Relaxed structures from a DFT study of interstitial H near the interface of nitrided SiO2 on the polar faces of 4H-SiC

They can include metastable forms and reference structures, such as a clean host or a free molecule. Learned potentials proposed many of the starting structures, and made any amorphous part.

A periodic cell (C83H4N13O62Si122, net moment 1 μB), relaxed in r2SCAN:
284
Lattice="11.0972 0 0 -0.4268 11.089 0 -0.4669 -0.38 26.8402" pbc="T T T"
Si 5.89 4.663 0.533
C 8.002 0.676 0.565
C 6.332 6.575 0.63
C 2.05 2.055 0.722
C 3.315 7.293 0.693
C 0.216 7.93 0.679
C 10.15 2.92 0.829
N 5.031 1.363 0.945
C 1.238 5.045 0.867
N 8.389 8.766 0.889
N 5.419 9.544 0.885
N 2.465 10.24 0.947
N 10.559 10.955 0.904
N 4.212 4.259 0.965
N 9.26 5.795 1.021
N 7.149 3.555 1.071
Si 9.746 1.115 1.325
Si 5.037 7.836 1.326
Si 2.006 8.539 1.325
Si 10.057 9.271 1.297
Si 7.119 9.983 1.263
Si 1.592 0.316 1.359
Si 6.707 1.864 1.402
Si 3.781 2.571 1.381
Si 0.787 3.32 1.44
Si 2.977 5.506 1.42
Si 8.046 7.048 1.369
Si 4.156 10.739 1.373
Si 8.805 4.112 1.483
Si -0.142 6.231 1.467
C 9.698 1.114 3.229
C 5.001 7.762 3.224
C 2.003 8.482 3.227
C 10.137 9.221 3.212
C 7.143 10.005 3.196
C 1.591 0.364 3.253
C 6.729 1.823 3.277
C 3.727 2.575 3.268
C 0.766 3.32 3.306
C 8.86 4.067 3.334
C 2.896 5.549 3.29
C -0.107 6.27 3.319
C 7.979 7.032 3.257
C 4.154 10.717 3.261
C 5.872 4.803 3.491
Si 6.29 0.11 3.898
Si 3.297 0.852 3.9
Si 0.316 1.589 3.895
Si 8.425 2.332 3.914
Si 5.439 3.054 3.906
Si 2.472 3.816 3.922
Si 10.572 4.545 3.94
Si 7.588 5.313 3.929
Si 4.585 6.055 3.911
Si 1.602 6.773 3.908
Si 9.696 7.519 3.897
Si 6.712 8.275 3.869
Si 3.716 8.993 3.876
Si 0.732 9.723 3.874
Si 8.85 10.467 3.855
C 6.287 0.117 5.797
C 3.3 0.859 5.794
C 0.313 1.593 5.787
C 8.425 2.334 5.803
C 5.443 3.07 5.807
C 2.462 3.822 5.805
C 10.566 4.555 5.815
C 7.577 5.312 5.82
C 4.586 6.052 5.809
C 1.598 6.777 5.8
C 9.696 7.522 5.789
C 6.708 8.265 5.778
C 3.719 8.992 5.783
C 0.737 9.722 5.776
C 8.847 10.465 5.763
Si 1.592 0.356 6.405
Si 9.703 1.094 6.405
Si 6.719 1.84 6.429
Si 3.738 2.585 6.421
Si 0.75 3.321 6.418
Si 8.85 4.069 6.419
Si 5.864 4.809 6.423
Si 2.884 5.551 6.424
Si -0.117 6.292 6.415
Si 7.992 7.037 6.427
Si 5.004 7.773 6.425
Si 2.017 8.5 6.427
Si 10.128 9.243 6.413
Si 7.141 9.981 6.416
Si 4.15 10.715 6.423
C 1.594 0.354 8.287
C 9.701 1.093 8.284
C 6.716 1.85 8.318
C 3.741 2.592 8.3
C 0.747 3.326 8.299
C 8.839 4.078 8.291
C 5.858 4.811 8.316
C 2.886 5.552 8.303
C -0.124 6.3 8.293
C 7.992 7.035 8.32
C 5.002 7.769 8.317
C 2.014 8.501 8.327
C 10.129 9.249 8.31
C 7.138 9.983 8.31
C 4.148 10.717 8.319
Si -0.106 -0.117 8.943
Si 7.997 0.618 8.945
Si 5.006 1.356 8.949
Si 2.043 2.068 8.898
Si 10.104 2.827 8.878
Si 7.14 3.583 8.944
Si 1.172 5.086 8.899
Si 9.277 5.796 8.941
Si 8.422 8.763 8.949
Si 4.154 4.317 8.955
Si 6.281 6.537 8.95
Si 3.297 7.27 8.963
Si 0.301 8.012 8.959
Si 5.43 9.486 8.955
Si 2.439 10.225 8.962
C 10.094 2.829 10.728
C -0.101 -0.104 10.849
C 7.996 0.627 10.842
C 5 1.36 10.845
C 2.051 2.062 10.76
C 7.146 3.591 10.839
C 1.171 5.1 10.761
C 9.279 5.795 10.843
C 6.282 6.539 10.847
C 8.422 8.774 10.843
C 4.153 4.322 10.864
C 3.287 7.265 10.871
C 0.287 8.012 10.869
C 5.422 9.479 10.856
C 2.431 10.223 10.875
Si 0.74 3.328 11.166
Si 9.717 1.137 11.449
Si 8.873 4.059 11.449
Si 7.997 7.042 11.447
Si 1.597 0.389 11.514
Si 6.707 1.867 11.453
Si 3.711 2.595 11.474
Si 5.872 4.817 11.487
Si 2.851 5.535 11.499
Si -0.114 6.271 11.499
Si 4.993 7.747 11.502
Si 1.991 8.49 11.498
Si 10.125 9.276 11.488
Si 7.127 9.994 11.468
Si 4.147 10.721 11.475
C 0.74 3.326 12.891
C 9.732 1.169 13.348
C 6.69 1.882 13.322
C 8.003 7.056 13.312
C 3.695 2.609 13.384
C 8.906 4.05 13.37
C 5.909 4.83 13.401
C 2.829 5.502 13.437
C 4.973 7.722 13.424
C 1.972 8.484 13.383
C 10.117 9.311 13.398
C 7.115 10.007 13.356
C 4.142 10.71 13.366
C 1.598 0.415 13.506
C -0.123 6.251 13.455
Si 0.364 1.837 13.915
Si 8.412 2.358 13.938
Si 2.219 3.735 13.905
Si -0.369 4.382 13.917
Si 7.665 5.33 13.936
Si 3.688 8.982 13.943
Si 6.26 0.159 13.961
Si 3.34 0.886 14.022
Si 5.428 3.128 14.001
Si 9.68 7.582 13.968
Si 6.703 8.261 13.984
Si 8.809 10.553 13.962
Si 4.556 5.964 14.06
Si 1.572 6.732 14.094
Si 0.722 9.743 14.083
C 0.741 3.3 15.212
H 6.713 8.252 15.466
O 3.644 0.973 15.648
O 8.395 2.197 15.578
O 7.943 5.458 15.553
O 3.489 8.942 15.567
O 8.556 10.744 15.598
N 6.304 0.414 15.705
O 4.551 5.689 15.701
N 9.501 7.784 15.679
N 5.382 3.112 15.763
N 0.736 9.434 15.832
N 1.632 6.8 15.873
Si 7.925 0.762 16.209
Si 5.063 1.473 16.308
H 0.726 3.275 16.302
Si 2.134 8.442 16.309
Si 8.975 6.332 16.444
Si 5.012 4.508 16.738
O 10.347 5.454 16.708
Si -0.627 8.786 16.709
Si 0.603 6.263 17.181
O 6.112 5.199 17.721
O 0.027 7.694 17.731
O 7.904 0.894 17.786
O 3.913 3.947 17.833
O 8.209 6.795 17.761
O 2.593 8.432 17.837
O 9.745 9.693 17.837
O 4.912 1.534 17.925
Si 6.856 6.381 18.531
O 1.143 5.666 18.611
O 5.943 7.712 18.701
O 0.269 0.665 18.797
Si 3.988 2.606 18.753
O 2.502 2.006 18.931
Si 9.996 10.494 19.214
Si 7.608 0.417 19.293
O 6.012 10.374 19.347
Si 2.457 8.873 19.371
O 2.06 10.442 19.372
Si 1.707 0.764 19.544
O 8.994 -0.212 19.79
Si 5.523 8.867 19.762
O 7.402 5.84 19.944
Si 0.643 6.406 20.009
O 3.933 8.802 20.016
O 10.098 6.266 20.086
O 1.413 7.856 20.095
O 7.403 1.769 20.151
O 4.594 2.822 20.227
O -0.389 9.848 20.56
Si 8.778 5.567 20.752
O 8.909 3.939 20.879
O 1.393 0.921 21.139
O 6.222 8.479 21.161
Si 7.897 2.756 21.351
O 1.112 5.659 21.37
Si 5.105 2.663 21.749
Si 0.193 10.735 21.814
O 6.522 3.439 21.895
O 7.599 10.47 22.143
O 5.433 1.131 22.184
O 8.554 6.205 22.21
O 8.617 1.888 22.52
Si 6.612 9.253 22.51
O 10.515 0.115 22.763
O 3.958 3.167 22.755
O 1.258 9.981 22.773
Si 8.957 0.376 22.999
Si 1.157 5.777 22.974
O 5.33 9.874 23.257
O 1.736 4.372 23.495
Si 7.71 6.663 23.487
O 2.089 6.988 23.463
O 7.364 8.229 23.468
Si 5.28 0.287 23.556
O 6.351 5.789 23.595
O -0.253 6.049 23.696
O 3.721 0.259 23.893
Si 3.127 3.753 23.998
Si 2.009 10.421 24.145
O 4.437 7.463 24.283
O 8.611 0.032 24.563
O 4.06 4.911 24.631
Si 5.186 6.08 24.665
Si 2.89 7.593 24.714
O 6.13 0.9 24.815
O 8.562 6.517 24.839
O 2.455 9.11 24.946
O 1.492 0.214 25.1
O 2.653 2.639 25.087
Si 10.058 6.035 25.105
O -0.044 2.214 25.227
O 8.262 2.368 25.391
Si 7.598 0.863 25.535
O 9.933 4.472 25.517
Si 1.44 1.719 25.686
Si 9.727 2.911 25.858
H 5.577 4.052 25.938
O 5.932 6.482 26.054
O 2.66 6.751 26.097
O -0.289 7.118 26.102
H 0.802 4.668 26.615

A periodic cell (C83H4N13O62Si122, charge +1), relaxed in r2SCAN:
284
Lattice="11.0972 0 0 -0.4268 11.089 0 -0.4669 -0.38 26.8402" pbc="T T T"
C 7.979 0.679 0.559
C 2.019 2.055 0.706
C 6.342 6.505 0.747
C 3.281 7.281 0.691
C 0.207 7.947 0.691
C 10.122 2.934 0.796
N 5.006 1.372 0.916
N 7.116 3.601 0.912
C 1.211 5.053 0.855
N 8.373 8.777 0.888
N 5.405 9.557 0.865
N 2.449 10.245 0.938
N 10.541 10.964 0.894
N 4.195 4.278 0.962
N 9.253 5.816 1.008
Si 9.737 1.116 1.32
Si 5.023 7.842 1.278
Si 1.995 8.546 1.337
Si 10.045 9.28 1.307
Si 7.096 9.978 1.278
Si 1.578 0.316 1.365
Si 6.669 1.888 1.366
Si 3.756 2.584 1.362
Si 0.775 3.329 1.434
Si 5.838 4.777 1.429
Si 2.944 5.511 1.426
Si 8.046 7.07 1.409
Si 4.136 10.747 1.365
Si 8.792 4.147 1.471
Si -0.153 6.25 1.473
C 1.578 0.373 3.247
C 9.682 1.129 3.211
C 6.713 1.855 3.239
C 4.995 7.764 3.192
C 1.993 8.492 3.228
C 10.126 9.234 3.212
C 7.129 10.021 3.19
C 4.143 10.728 3.247
C 3.712 2.584 3.253
C 0.744 3.328 3.29
C 8.832 4.081 3.311
C 5.863 4.815 3.289
C 2.883 5.556 3.289
C -0.117 6.282 3.317
C 7.981 7.05 3.278
Si 6.275 0.133 3.883
Si 3.287 0.863 3.895
Si 0.302 1.598 3.891
Si 8.409 2.345 3.901
Si 5.423 3.084 3.902
Si 2.456 3.823 3.917
Si 10.553 4.559 3.933
Si 7.555 5.326 3.931
Si 4.585 6.055 3.903
Si 1.595 6.782 3.913
Si 9.691 7.533 3.912
Si 6.698 8.288 3.867
Si 3.712 8.999 3.867
Si 0.724 9.733 3.88
Si 8.839 10.478 3.854
C 6.278 0.135 5.778
C 3.292 0.868 5.784
C 0.301 1.602 5.776
C 8.413 2.345 5.784
C 5.433 3.088 5.785
C 2.449 3.829 5.794
C 10.551 4.564 5.803
C 7.558 5.32 5.803
C 4.584 6.056 5.787
C 1.59 6.786 5.797
C 9.69 7.532 5.793
C 6.697 8.277 5.769
C 3.714 8.998 5.77
C 0.729 9.732 5.772
C 8.838 10.476 5.754
Si 1.583 0.365 6.403
Si 9.692 1.105 6.4
Si 6.708 1.855 6.421
Si 3.728 2.595 6.415
Si 0.738 3.33 6.413
Si 8.835 4.08 6.413
Si 5.853 4.819 6.426
Si 2.879 5.558 6.418
Si -0.125 6.301 6.416
Si 7.981 7.046 6.424
Si 4.996 7.778 6.42
Si 2.01 8.509 6.425
Si 10.12 9.254 6.416
Si 7.13 9.994 6.41
Si 4.142 10.724 6.415
C 1.587 0.363 8.279
C 9.692 1.102 8.275
C 6.708 1.86 8.306
C 3.735 2.6 8.289
C 0.739 3.334 8.289
C 8.83 4.086 8.28
C 5.85 4.818 8.31
C 2.881 5.56 8.293
C -0.13 6.307 8.288
C 7.984 7.043 8.312
C 4.995 7.774 8.308
C 2.009 8.509 8.32
C 10.122 9.258 8.306
C 7.129 9.992 8.3
C 4.142 10.724 8.309
Si -0.113 -0.107 8.939
Si 7.989 0.627 8.938
Si 5 1.364 8.943
Si 2.037 2.077 8.893
Si 10.097 2.836 8.872
Si 7.133 3.591 8.94
Si 1.167 5.093 8.895
Si 9.271 5.803 8.937
Si 6.275 6.545 8.948
Si 8.415 8.771 8.944
Si 5.423 9.493 8.95
Si 4.147 4.324 8.952
Si 3.291 7.277 8.96
Si 0.295 8.02 8.956
Si 2.433 10.233 8.958
C 10.09 2.836 10.72
C -0.105 -0.097 10.843
C 7.991 0.633 10.834
C 4.996 1.366 10.836
C 2.048 2.068 10.752
C 7.141 3.597 10.833
C 1.168 5.106 10.754
C 9.275 5.801 10.837
C 6.278 6.545 10.841
C 8.418 8.78 10.837
C 5.418 9.484 10.848
C 4.15 4.328 10.858
C 3.283 7.271 10.865
C 0.283 8.018 10.863
C 2.427 10.229 10.869
Si 0.736 3.334 11.161
Si 9.713 1.144 11.444
Si 6.703 1.873 11.449
Si 8.869 4.065 11.445
Si 7.993 7.048 11.444
Si 1.593 0.395 11.509
Si 3.708 2.6 11.469
Si 5.868 4.822 11.484
Si 2.848 5.541 11.496
Si -0.118 6.277 11.495
Si 4.989 7.752 11.499
Si 1.988 8.496 11.495
Si 10.122 9.281 11.484
Si 7.123 10 11.463
Si 4.144 10.727 11.47
C 0.738 3.33 12.884
C 9.729 1.173 13.342
C 6.688 1.886 13.318
C 8.002 7.06 13.309
C 3.693 2.613 13.378
C 8.905 4.053 13.363
C 5.907 4.834 13.398
C 2.828 5.505 13.434
C -0.125 6.255 13.45
C 4.972 7.726 13.42
C 1.972 8.488 13.38
C 10.117 9.315 13.394
C 7.115 10.011 13.351
C 4.142 10.715 13.361
C 1.596 0.418 13.501
Si 0.362 1.841 13.909
Si 8.411 2.362 13.933
Si 2.217 3.738 13.9
Si -0.37 4.385 13.911
Si 7.665 5.333 13.933
Si 3.688 8.986 13.938
Si 6.261 0.162 13.959
Si 3.339 0.89 14.016
Si 5.426 3.131 13.997
Si 9.68 7.586 13.966
Si 6.702 8.265 13.981
Si 8.809 10.556 13.955
Si 4.555 5.967 14.06
Si 1.571 6.735 14.09
Si 0.722 9.747 14.081
C 0.739 3.303 15.206
O 7.951 5.457 15.549
H 6.713 8.257 15.462
O 3.646 0.972 15.642
O 8.396 2.2 15.574
O 3.492 8.948 15.563
O 8.563 10.745 15.593
N 6.312 0.415 15.706
O 4.554 5.689 15.702
N 9.508 7.782 15.679
N 5.38 3.11 15.76
N 0.741 9.435 15.833
N 1.636 6.801 15.87
Si 7.935 0.764 16.204
Si 5.064 1.47 16.302
H 0.723 3.278 16.295
Si 2.14 8.442 16.304
Si 8.988 6.325 16.439
Si 5.011 4.504 16.736
O 10.36 5.451 16.711
Si -0.62 8.783 16.71
Si 0.614 6.263 17.183
O 6.117 5.183 17.727
O 0.036 7.693 17.737
O 7.947 0.888 17.787
O 3.91 3.94 17.833
O 8.229 6.776 17.765
O 2.609 8.416 17.831
O 9.751 9.691 17.843
O 4.909 1.525 17.921
Si 6.869 6.368 18.521
O 1.159 5.663 18.614
Si 3.986 2.596 18.747
O 5.955 7.702 18.675
O 0.259 0.657 18.854
O 2.505 1.993 18.964
Si 9.992 10.468 19.232
Si 7.625 0.401 19.281
O 6.012 10.378 19.315
Si 2.479 8.859 19.362
O 2.066 10.423 19.364
Si 1.716 0.741 19.565
Si 5.541 8.865 19.722
O 8.983 -0.26 19.826
O 7.418 5.847 19.946
Si 0.681 6.394 20.019
O 3.957 8.796 20.012
O 10.137 6.248 20.12
O 1.443 7.846 20.106
O 7.424 1.744 20.163
O 4.614 2.812 20.217
O -0.391 9.802 20.571
Si 8.795 5.561 20.745
O 8.911 3.932 20.872
O 6.284 8.492 21.11
O 1.433 0.855 21.175
Si 7.909 2.747 21.345
O 1.179 5.659 21.387
Si 5.11 2.624 21.733
Si 0.207 10.673 21.82
O 6.528 3.394 21.918
O 5.425 1.081 22.159
O 8.566 6.177 22.219
O 7.553 10.493 22.267
O 8.65 1.909 22.538
Si 6.589 9.224 22.494
O 10.525 0.08 22.761
O 3.964 3.114 22.751
O 1.234 9.89 22.805
Si 8.988 0.401 23.012
Si 1.284 5.793 22.984
O 5.245 9.778 23.201
O 2.341 6.926 23.442
Si 5.237 0.206 23.497
Si 7.713 6.637 23.484
O 7.307 8.189 23.465
O 1.811 4.383 23.551
O 6.39 5.716 23.664
O -0.108 6.134 23.73
O 3.688 0.228 23.87
Si 3.164 3.667 24.026
Si 2.009 10.348 24.155
O 8.726 0.177 24.631
O 4.579 7.322 24.713
O 6.132 0.777 24.771
O 4.194 4.675 24.77
Si 5.282 5.866 24.822
O 8.619 6.559 24.807
Si 2.978 7.525 24.791
O 2.558 9.06 24.938
O 1.473 0.128 25.117
O 2.616 2.54 25.058
Si 10.112 6.085 25.081
O -0.093 2.149 25.19
O 8.108 2.456 25.42
O 9.927 4.483 25.44
Si 7.542 0.745 25.556
Si 1.411 1.644 25.673
H 7.47 3.039 25.92
Si 9.784 2.952 25.86
O 2.511 6.696 26.116
O -0.295 7.15 26.119
O 6.131 5.832 26.197
H 0.802 4.693 26.605

A periodic cell (C83H4N13O62Si122, charge +1), relaxed in r2SCAN:
284
Lattice="11.0972 0 0 -0.4268 11.089 0 -0.4669 -0.38 26.8402" pbc="T T T"
C 8.007 0.695 0.575
C 2.042 2.061 0.709
C 3.297 7.288 0.693
C 0.219 7.949 0.686
N 5.047 1.382 0.846
C 10.142 2.938 0.797
C 6.353 6.514 0.753
C 1.227 5.059 0.858
N 8.388 8.785 0.888
N 5.423 9.564 0.859
N 2.468 10.25 0.934
N 10.558 10.973 0.895
N 7.112 3.605 0.968
N 4.208 4.287 0.961
N 9.264 5.823 1.004
Si 9.762 1.136 1.334
Si 5.039 7.845 1.283
Si 2.005 8.548 1.335
Si 10.06 9.286 1.304
Si 7.118 9.988 1.279
Si 1.595 0.324 1.365
Si 6.71 1.917 1.39
Si 3.771 2.599 1.353
Si 0.779 3.337 1.429
Si 8.796 4.142 1.442
Si 5.855 4.78 1.44
Si 2.955 5.517 1.427
Si 8.061 7.073 1.407
Si 4.154 10.742 1.363
Si -0.144 6.252 1.47
C 1.591 0.377 3.248
C 9.697 1.133 3.221
C 3.733 2.585 3.243
C 5.005 7.773 3.195
C 2.004 8.498 3.227
C 10.138 9.239 3.211
C 7.141 10.027 3.191
C 4.158 10.74 3.24
C 6.721 1.854 3.252
C 0.759 3.333 3.29
C 8.844 4.087 3.301
C 5.869 4.827 3.3
C 2.895 5.562 3.29
C -0.107 6.287 3.316
C 7.992 7.055 3.277
Si 6.289 0.136 3.889
Si 3.299 0.869 3.893
Si 0.316 1.605 3.893
Si 8.423 2.355 3.901
Si 5.437 3.093 3.907
Si 2.468 3.827 3.911
Si 10.561 4.562 3.928
Si 7.569 5.329 3.928
Si 4.594 6.062 3.908
Si 1.603 6.786 3.911
Si 9.702 7.537 3.91
Si 6.71 8.292 3.868
Si 3.721 9.005 3.864
Si 0.734 9.737 3.878
Si 8.851 10.483 3.856
C 6.285 0.137 5.782
C 3.301 0.873 5.783
C 0.31 1.606 5.778
C 8.421 2.35 5.786
C 5.441 3.093 5.788
C 2.459 3.832 5.791
C 10.559 4.568 5.802
C 7.567 5.323 5.803
C 4.59 6.063 5.791
C 1.598 6.79 5.797
C 9.698 7.536 5.793
C 6.704 8.281 5.77
C 3.721 9.005 5.768
C 0.737 9.735 5.772
C 8.845 10.479 5.756
Si 1.591 0.369 6.402
Si 9.7 1.109 6.399
Si 6.716 1.859 6.421
Si 3.737 2.599 6.415
Si 0.746 3.334 6.411
Si 8.843 4.085 6.412
Si 5.861 4.824 6.426
Si 2.886 5.562 6.417
Si -0.118 6.304 6.415
Si 7.988 7.049 6.423
Si 5.003 7.784 6.42
Si 2.017 8.512 6.423
Si 10.127 9.257 6.415
Si 7.138 9.997 6.411
Si 4.15 10.729 6.416
C 1.591 0.365 8.279
C 9.697 1.105 8.274
C 6.713 1.863 8.307
C 3.739 2.603 8.29
C 0.744 3.337 8.288
C 8.835 4.089 8.281
C 5.854 4.822 8.311
C 2.885 5.562 8.294
C -0.126 6.309 8.288
C 7.988 7.045 8.312
C 4.999 7.778 8.309
C 2.013 8.511 8.319
C 10.126 9.261 8.306
C 7.133 9.995 8.301
C 4.146 10.727 8.309
Si -0.11 -0.105 8.938
Si 7.993 0.629 8.938
Si 5.003 1.367 8.942
Si 2.041 2.08 8.892
Si 10.1 2.839 8.871
Si 7.137 3.594 8.94
Si 1.17 5.096 8.895
Si 9.274 5.806 8.937
Si 6.278 6.547 8.948
Si 8.418 8.773 8.943
Si 5.426 9.495 8.949
Si 4.15 4.327 8.952
Si 3.294 7.279 8.96
Si 0.299 8.022 8.955
Si 2.436 10.236 8.957
C 10.09 2.838 10.719
C -0.106 -0.096 10.841
C 7.991 0.635 10.834
C 4.996 1.367 10.836
C 2.048 2.07 10.752
C 7.142 3.599 10.833
C 1.169 5.108 10.755
C 9.275 5.803 10.838
C 6.278 6.546 10.843
C 8.417 8.78 10.835
C 5.417 9.485 10.848
C 4.15 4.329 10.86
C 3.283 7.272 10.866
C 0.283 8.019 10.862
C 2.426 10.231 10.867
Si 0.736 3.336 11.16
Si 9.712 1.145 11.443
Si 6.702 1.874 11.447
Si 8.869 4.066 11.444
Si 7.992 7.049 11.444
Si 1.592 0.396 11.506
Si 3.707 2.601 11.469
Si 5.867 4.823 11.486
Si 2.848 5.542 11.497
Si -0.117 6.278 11.495
Si 4.988 7.753 11.501
Si 1.987 8.498 11.494
Si 10.12 9.282 11.481
Si 7.122 10 11.46
Si 4.142 10.727 11.466
C 0.736 3.331 12.884
C 9.726 1.173 13.342
C 6.684 1.885 13.316
C 7.998 7.059 13.308
C 7.11 10.01 13.347
C 3.689 2.612 13.379
C 8.902 4.053 13.364
C 5.904 4.832 13.402
C 2.826 5.506 13.438
C 4.968 7.725 13.425
C 1.967 8.49 13.38
C 10.11 9.315 13.391
C 4.135 10.714 13.356
C 1.591 0.419 13.496
C -0.127 6.256 13.451
Si 6.252 0.16 13.949
Si 0.358 1.841 13.908
Si 8.406 2.361 13.931
Si 2.214 3.738 13.901
Si -0.373 4.385 13.91
Si 7.662 5.332 13.933
Si 3.683 8.987 13.939
Si 3.331 0.888 14.012
Si 5.422 3.127 13.999
Si 9.676 7.585 13.963
Si 6.699 8.266 13.98
Si 8.803 10.556 13.952
Si 4.552 5.965 14.066
Si 1.568 6.738 14.091
Si 0.714 9.749 14.075
C 0.735 3.303 15.206
H 6.713 8.26 15.461
O 3.628 0.966 15.64
O 8.384 2.195 15.573
O 7.947 5.454 15.55
O 3.484 8.953 15.565
O 8.55 10.742 15.59
N 6.292 0.407 15.694
O 4.55 5.679 15.71
N 9.499 7.78 15.677
N 5.369 3.1 15.765
N 0.724 9.442 15.827
N 1.632 6.811 15.874
Si 7.913 0.758 16.193
Si 5.047 1.459 16.3
H 0.719 3.277 16.296
Si 2.125 8.458 16.3
Si 8.983 6.324 16.439
Si 5.008 4.492 16.743
O 10.357 5.452 16.713
Si -0.633 8.783 16.704
Si 0.608 6.27 17.183
O 6.119 5.168 17.73
O 0.022 7.696 17.735
O 7.885 0.877 17.774
O 8.222 6.774 17.765
O 2.568 8.473 17.835
O 9.733 9.691 17.835
O 4.884 1.501 17.921
O 3.917 3.927 17.854
Si 6.871 6.35 18.527
O 1.163 5.669 18.611
O 5.951 7.677 18.699
O 0.283 0.646 18.825
Si 3.986 2.58 18.761
O 2.5 2.002 19.015
Si 9.99 10.482 19.211
Si 7.599 0.397 19.274
Si 2.447 8.87 19.376
O 6.025 10.334 19.359
O 2.068 10.44 19.453
Si 1.699 0.752 19.604
Si 5.514 8.829 19.745
O 9 -0.181 19.791
O 7.427 5.825 19.948
Si 0.678 6.384 20.022
O 3.928 8.779 20.005
O 7.362 1.746 20.137
O 10.137 6.228 20.117
O 1.415 7.848 20.11
O 4.627 2.771 20.233
O -0.429 9.809 20.568
Si 8.805 5.528 20.741
O 8.929 3.895 20.838
O 1.343 0.875 21.203
O 6.156 8.42 21.173
Si 7.906 2.731 21.31
O 1.184 5.648 21.387
Si 5.137 2.653 21.746
Si 0.141 10.67 21.836
O 6.55 3.426 21.898
O 7.564 10.408 22.082
O 5.511 1.122 22.24
O 8.58 6.116 22.224
O 8.614 1.841 22.477
Si 6.61 9.183 22.494
O 10.461 0.015 22.816
O 3.982 3.113 22.76
O 1.195 9.888 22.801
Si 8.9 0.324 22.943
Si 1.281 5.779 22.986
O 5.363 9.826 23.327
O 2.343 6.912 23.438
O 7.364 8.163 23.443
Si 5.204 0.198 23.494
Si 7.737 6.6 23.489
O 1.816 4.369 23.553
O 6.392 5.712 23.66
O -0.104 6.128 23.732
O 3.664 0.201 23.832
Si 3.173 3.671 24.035
Si 1.969 10.325 24.151
O 8.4 -0.015 24.483
O 4.585 7.324 24.686
O 4.197 4.682 24.774
Si 5.295 5.868 24.825
O 8.63 6.529 24.815
Si 2.985 7.511 24.783
O 2.563 9.052 24.916
O 5.953 0.856 24.986
O 1.49 0.125 25.134
O 2.663 2.514 25.055
Si 10.124 6.053 25.095
O -0.055 2.154 25.2
O 8.275 2.334 25.35
O 9.972 4.464 25.45
Si 7.645 0.851 25.605
H 5.289 0.964 25.729
Si 1.423 1.653 25.681
Si 9.747 2.915 25.827
O 2.53 6.697 26.117
O -0.285 7.146 26.115
O 6.13 5.861 26.201
H 0.804 4.689 26.608
